Relaxed crystal structures

LaOsO3 (Pnma), relaxed in r2SCAN:
{"group": "Pnma", "cell": {"a": 6.075, "b": 7.839, "c": 5.307}, "sites": [["La", "4c", 0.0765, 0.25, 0.4692], ["Os", "4a", 0, 0, 0], ["O", "4c", 0.4784, 0.25, 0.5876], ["O", "8d", 0.1962, 0.5451, 0.6777]]}

LaNbO3 (Pnma), no spin, relaxed in r2SCAN:
{"group": "Pnma", "cell": {"a": 5.652, "b": 8.047, "c": 5.826}, "sites": [["La", "4c", 0.0666, 0.25, 0.4955], ["Nb", "4a", 0, 0, 0], ["O", "4c", 0.5089, 0.25, 0.583], ["O", "8d", 0.2, 0.5423, 0.7042]]}

AlTiO3 (R-3), relaxed in r2SCAN:
{"group": "R-3", "cell": {"a": 4.893, "c": 13.793}, "sites": [["Ti", "6c", 0, 0, 0.3513], ["Al", "6c", 0, 0, 0.1521], ["O", "18f", 0.3159, 0.0174, 0.2448]]}

CaTaO3 (Pnma), relaxed in r2SCAN:
{"group": "Pnma", "cell": {"a": 5.634, "b": 7.886, "c": 5.496}, "sites": [["Ca", "4c", 0.0499, 0.25, 0.4934], ["Ta", "4a", 0, 0, 0], ["O", "4c", 0.477, 0.25, 0.5788], ["O", "8d", 0.204, 0.541, 0.7]]}

CaHfO3 (Pnma), no spin, relaxed in r2SCAN:
{"group": "Pnma", "cell": {"a": 5.734, "b": 7.969, "c": 5.555}, "sites": [["Ca", "4c", 0.0503, 0.25, 0.4869], ["Hf", "4a", 0, 0, 0], ["O", "4c", 0.4616, 0.25, 0.604], ["O", "8d", 0.2013, 0.5551, 0.6987]]}

CaVO3 (Pnma), no spin, relaxed in r2SCAN:
{"group": "Pnma", "cell": {"a": 5.321, "b": 7.513, "c": 5.286}, "sites": [["Ca", "4c", 0.0318, 0.25, 0.4955], ["V", "4a", 0, 0, 0], ["O", "4c", 0.4907, 0.25, 0.5563], ["O", "8d", 0.2153, 0.5291, 0.7148]]}

TiNbO3 (R-3), relaxed in r2SCAN:
{"group": "R-3", "cell": {"a": 5.044, "c": 14.954}, "sites": [["Ti", "6c", 0, 0, 0.3428], ["Nb", "6c", 0, 0, 0.1594], ["O", "18f", 0.3097, 0.9835, 0.2564]]}

MgNbO3 (R3c), relaxed in r2SCAN:
{"group": "R3c", "cell": {"a": 5.213, "c": 14.118}, "sites": [["Mg", "6a", 0, 0, 0.289], ["Nb", "6a", 0, 0, -0.0043], ["O", "18b", 0.0365, 0.3554, 0.0648]]}

CaOsO3 (Pnma), no spin, relaxed in r2SCAN:
{"group": "Pnma", "cell": {"a": 5.587, "b": 7.673, "c": 5.309}, "sites": [["Ca", "4c", 0.0594, 0.25, 0.4826], ["Os", "4a", 0, 0, 0], ["O", "4c", 0.4689, 0.25, 0.5997], ["O", "8d", 0.2015, 0.5498, 0.6962]]}

NaWO3 (P4/mbm), relaxed in r2SCAN:
{"group": "P4/mbm", "cell": {"a": 5.445, "c": 3.879}, "sites": [["Na", "2c", 0, 0.5, 0.5], ["W", "2a", 0, 0, 0], ["O", "2b", 0, 0, 0.5], ["O", "4g", 0.2825, 0.7825, 0]]}
